Relaxed surfaces of In3AlSb4 (P-43m)

Miller indices refer to the conventional cell with roughly a = 6.5 Å. A slab's termination, or an adsorbate's site, needn't be the most stable one. Unless it was free, the lattice is the bulk crystal's, which may come from another functional.

A (331) slab (7 Al, 21 In and 28 Sb atoms), relaxed in r2SCAN+rVV10 with the first 24 atoms held:
56
Lattice="9.0893 0 0 4.5446 19.8096 0 0 0 23.6429" pbc="T T F"
Sb 9.089 13.519 10.119
Sb 2.349 3.702 10.219
Sb 6.74 3.702 10.219
Sb 4.545 13.483 10.269
Al 4.545 5.213 10.575
In 9.089 5.213 10.575
In 6.817 15.118 10.575
In 11.362 15.118 10.575
Sb 9.089 19.774 11.593
Sb 2.349 9.958 11.693
Sb 6.74 9.958 11.693
Sb 4.545 19.739 11.743
In 2.272 1.564 12.049
In 6.817 1.564 12.049
Al 4.545 11.469 12.049
In 9.089 11.469 12.049
Sb 4.545 6.22 13.068
Sb 9.089 6.185 13.218
Sb 6.74 16.213 13.168
Sb 11.439 16.213 13.168
In 2.272 7.82 13.524
In 6.817 7.82 13.524
Al 4.545 17.724 13.524
In 9.089 17.724 13.524
Sb 9.089 0.801 6.965
Sb 6.927 10.711 7.023
Sb 11.252 10.711 7.023
Sb 4.545 0.57 7.087
In 4.545 11.745 8.038
In 2.298 1.84 8.094
In 6.791 1.84 8.094
Al 9.089 11.738 8.125
Sb 9.089 7.098 8.533
Sb 6.91 17.103 8.62
Sb 11.269 17.103 8.62
Sb 4.545 7.068 8.698
In 4.545 18.602 9.033
In 2.252 8.679 9.066
In 6.837 8.679 9.066
Al 9.089 18.582 9.114
Al 9.089 3.979 14.573
Sb 4.545 12.307 14.654
In 6.793 13.932 14.699
In 11.386 13.932 14.699
Sb 2.193 2.563 14.826
Sb 6.897 2.563 14.826
In 4.545 4.058 14.752
Sb 9.089 12.37 14.858
Al 9.089 9.906 15.875
In 6.783 19.778 15.892
In 11.396 19.778 15.892
In 4.545 9.813 15.961
Sb 4.545 18.166 16.193
Sb 2.145 8.44 16.352
Sb 6.945 8.44 16.352
Sb 9.089 18.319 16.356

A (310) slab (12 Al, 36 In and 48 Sb atoms), relaxed in r2SCAN+rVV10:
96
Lattice="12.8542 0 0 0 20.3243 0 0 0 26.6722" pbc="T T F"
Sb 2.269 18.61 7.214
Sb 2.114 8.325 7.365
Sb 11.185 16.348 7.91
Sb 4.345 16.725 7.876
Sb 11.152 6.443 8.01
Sb 4.368 6.604 7.996
In 12.074 3.84 8.163
Al 12.23 13.998 8.317
In 2.855 0.518 8.74
In 2.764 10.629 8.754
In 10.349 12.101 8.794
In 10.104 1.919 8.885
Sb 7.845 13.32 8.87
Sb 7.634 3.183 9.022
Sb 1.749 13.222 9.222
In 0.207 18.041 9.157
Sb 1.652 2.985 9.342
Al 0.204 7.836 9.28
Al 5.8 7.989 9.723
In 5.956 18.108 9.664
In 9.481 5.172 9.987
In 9.583 15.269 10.029
In 3.334 5.148 10.232
Sb 11.528 9.955 10.194
In 3.347 15.408 10.223
Sb 11.528 20.253 10.29
Sb 4.986 0.237 10.504
Sb 4.928 10.322 10.484
Sb 7.914 7.233 11.15
Al 0.091 1.989 11.342
Al 6.607 2.249 11.29
In 6.71 12.435 11.254
Sb 8.02 17.248 11.346
Sb 1.61 7.047 11.403
In 0.119 12.137 11.363
Sb 1.58 17.213 11.472
Sb 11.247 3.997 12.059
In 9.728 9.156 12.229
Sb 11.301 14.3 12.183
Sb 4.896 4.06 12.315
Sb 4.936 14.375 12.32
In 9.771 19.292 12.284
In 3.276 19.284 12.426
In 3.254 9.103 12.459
Sb 8.074 1.044 13.172
Sb 1.634 1.058 13.334
In 6.379 6.231 13.317
Sb 8.061 11.137 13.338
Al 0.004 16.174 13.336
Al 6.431 16.345 13.337
In 12.807 5.963 13.355
Sb 1.647 11.151 13.5
In 9.681 3.092 14.213
In 9.703 13.235 14.247
In 3.301 3.039 14.443
Sb 11.324 8.134 14.357
In 3.343 13.226 14.388
Sb 11.363 18.144 14.353
Sb 4.874 18.218 14.489
Sb 4.82 8.197 14.613
Sb 8.007 15.306 15.201
In 6.546 0.058 15.309
Sb 8.038 5.148 15.269
Al 6.518 10.205 15.33
Sb 1.593 15.271 15.327
Al 0.18 9.946 15.382
In 0.283 20.084 15.419
Sb 1.487 4.962 15.522
Sb 11.355 1.873 16.188
Sb 11.413 11.958 16.169
In 9.762 7.047 16.44
Sb 5.101 12.266 16.382
In 9.774 17.111 16.45
Sb 5.101 2.24 16.478
In 3.156 17.25 16.643
In 3.054 7.022 16.685
Al 12.228 4.206 16.95
In 12.383 14.41 17.008
Sb 8.079 9.21 17.33
Al 6.631 4.359 17.393
In 6.634 14.478 17.516
Sb 8.176 19.297 17.451
Sb 1.207 9.012 17.65
In 3.677 10.275 17.787
Sb 1.418 19.199 17.802
In 3.922 0.094 17.879
In 9.191 1.565 17.918
In 9.282 11.677 17.932
Al 5.803 18.521 18.355
In 5.647 8.355 18.509
Sb 10.795 5.591 18.676
Sb 4.725 5.752 18.662
Sb 10.772 15.794 18.797
Sb 4.758 16.171 18.763
Sb 8.541 3.87 19.307
Sb 8.696 13.909 19.458
